Relaxed point defects in Co5Ni7 (P4/mmm)

Each is one defect in a periodic cell, named by the atoms that it adds and removes. Nearby atoms may have rearranged, and its site needn't be the most stable one. Unless it was free, the lattice is the bulk crystal's, which may come from another functional.

One Ni vacancy (Co40Ni55, net moment 115.1 μB), relaxed in r2SCAN:
95
Lattice="6.887 6.887 0 -6.887 6.887 0 0 0 10.7412" pbc="T T T"
Co 0.05 0.05 0
Co 0.05 3.394 0
Co 3.394 3.394 0
Ni -1.722 5.165 0
Ni 1.722 5.167 0
Ni 5.165 5.165 0
Co -3.493 6.937 0
Co 0.002 6.889 0
Co 3.442 6.889 0
Ni -1.72 8.609 0
Ni 1.722 8.609 0
Ni 5.164 8.609 0
Co 0.002 10.329 0
Co 3.442 10.329 0
Ni 1.722 12.051 0
Ni 0.009 1.722 1.768
Ni -1.718 3.443 1.776
Ni 1.722 3.434 1.768
Ni -3.444 5.169 1.776
Ni 0.001 5.162 1.776
Ni 3.443 5.162 1.776
Ni -5.165 6.896 1.768
Ni -1.725 6.888 1.776
Ni 1.722 6.887 1.784
Ni 5.169 6.888 1.776
Ni -3.453 8.609 1.768
Ni 0 8.609 1.784
Ni 3.443 8.609 1.784
Ni -1.725 10.33 1.776
Ni 1.722 10.33 1.784
Ni 0.001 12.056 1.776
Co 1.722 1.722 3.549
Co 0.003 0.003 3.576
Co -1.717 1.722 3.56
Co -3.442 3.445 3.579
Co 0.003 3.441 3.576
Co 3.441 3.441 3.576
Co -5.165 5.17 3.56
Co -1.722 5.165 3.56
Co 1.722 5.161 3.56
Co 5.165 5.165 3.56
Co -3.446 6.89 3.576
Co -0.002 6.885 3.579
Co 3.445 6.885 3.579
Co -1.726 8.609 3.56
Co 1.722 8.609 3.564
Co -0.002 10.332 3.579
Ni 0.003 1.722 5.371
Ni -1.72 3.443 5.371
Ni 1.722 3.441 5.371
Ni -3.444 5.167 5.371
Ni 0 5.163 5.371
Ni 3.443 5.163 5.371
Ni -5.165 6.89 5.371
Ni -1.724 6.887 5.371
Ni 1.722 6.885 5.371
Ni 5.167 6.887 5.371
Ni -3.446 8.609 5.371
Ni -0.002 8.609 5.371
Ni 3.446 8.609 5.371
Ni -1.724 10.33 5.371
Ni 1.722 10.333 5.371
Ni 0 12.054 5.371
Co 0.003 0.003 7.165
Co -1.717 1.722 7.181
Co 1.722 1.722 7.192
Co -3.442 3.445 7.162
Co 0.003 3.441 7.165
Co 3.441 3.441 7.165
Co -5.165 5.17 7.181
Co -1.722 5.165 7.181
Co 1.722 5.161 7.181
Co 5.165 5.165 7.181
Co -3.446 6.89 7.165
Co -0.002 6.885 7.162
Co 3.445 6.885 7.162
Co -1.726 8.609 7.181
Co 1.722 8.609 7.177
Co -0.002 10.332 7.162
Ni 0.009 1.722 8.973
Ni -1.718 3.443 8.965
Ni 1.722 3.434 8.973
Ni -3.444 5.169 8.965
Ni 0.001 5.162 8.965
Ni 3.443 5.162 8.965
Ni -5.165 6.896 8.973
Ni -1.725 6.888 8.965
Ni 1.722 6.887 8.957
Ni 5.169 6.888 8.965
Ni -3.453 8.609 8.973
Ni 0 8.609 8.957
Ni 3.443 8.609 8.957
Ni -1.725 10.33 8.965
Ni 1.722 10.33 8.957
Ni 0.001 12.056 8.965
